Relaxed point defects in CePt8 (P-31m)

Each is one defect in a periodic cell, named by the atoms that it adds and removes. Nearby atoms may have rearranged, and its site needn't be the most stable one. Unless it was free, the lattice is the bulk crystal's, which may come from another functional.

One Pt vacancy (Ce8Pt63), relaxed in r2SCAN:
71
Lattice="4.97 8.6083 0 4.97 -8.6083 0 0 0 -13.8324" pbc="T T T"
Pt 4.129 4.313 -11.556
Pt 6.625 5.724 -11.556
Pt 4.155 7.18 -11.556
Pt 4.135 -7.13 -11.523
Pt 6.592 -5.766 -11.523
Pt 4.182 -4.32 -11.523
Pt 6.634 -2.861 -11.534
Pt 4.133 -1.453 -11.537
Pt 1.66 -0.011 -11.534
Pt 6.647 0.002 -11.537
Pt 4.13 1.451 -11.537
Pt 6.616 2.872 -11.534
Pt 5.787 -4.301 -9.221
Pt 3.298 -2.845 -9.216
Pt 5.791 -1.449 -9.232
Pt 3.304 0.014 -9.232
Pt 8.27 -0.026 -9.216
Pt 0.837 1.443 -9.221
Pt 5.815 1.436 -9.232
Pt 3.342 2.871 -9.216
Pt 8.286 2.858 -9.221
Pt 5.791 4.308 -9.242
Pt 3.32 5.743 -9.242
Pt 5.798 7.165 -9.242
Pt 4.97 -5.739 -6.916
Pt 4.97 -2.872 -6.916
Pt 2.486 -1.434 -6.916
Pt 7.454 -1.434 -6.916
Ce 4.97 0 -6.916
Pt 2.483 1.436 -6.916
Pt 7.457 1.436 -6.916
Pt 4.97 2.868 -6.916
Ce 2.489 4.307 -6.916
Ce 7.451 4.307 -6.916
Pt 4.97 5.739 -6.916
Ce 4.97 8.603 -6.916
Pt 4.153 -4.301 -4.611
Pt 6.642 -2.845 -4.617
Pt 4.149 -1.449 -4.601
Pt 1.67 -0.026 -4.617
Pt 6.636 0.014 -4.601
Pt 4.125 1.436 -4.601
Pt 9.103 1.443 -4.611
Pt 1.654 2.858 -4.611
Pt 6.598 2.871 -4.617
Pt 4.149 4.308 -4.59
Pt 6.62 5.743 -4.59
Pt 4.142 7.165 -4.59
Pt 5.805 -7.13 -2.31
Pt 3.348 -5.766 -2.31
Pt 5.758 -4.32 -2.31
Pt 3.306 -2.861 -2.299
Pt 5.807 -1.453 -2.296
Pt 3.293 0.002 -2.296
Pt 8.28 -0.011 -2.299
Pt 5.81 1.451 -2.296
Pt 3.324 2.872 -2.299
Pt 5.811 4.313 -2.276
Pt 3.315 5.724 -2.276
Pt 5.785 7.18 -2.276
Ce 4.97 -8.451 0
Ce 2.621 -4.383 0
Ce 7.319 -4.383 0
Pt 4.97 -2.903 0
Pt 2.461 -1.448 0
Pt 7.479 -1.448 0
Ce 4.97 0 0
Pt 2.456 1.451 0
Pt 7.484 1.451 0
Pt 4.97 2.897 0
Pt 4.97 5.739 0
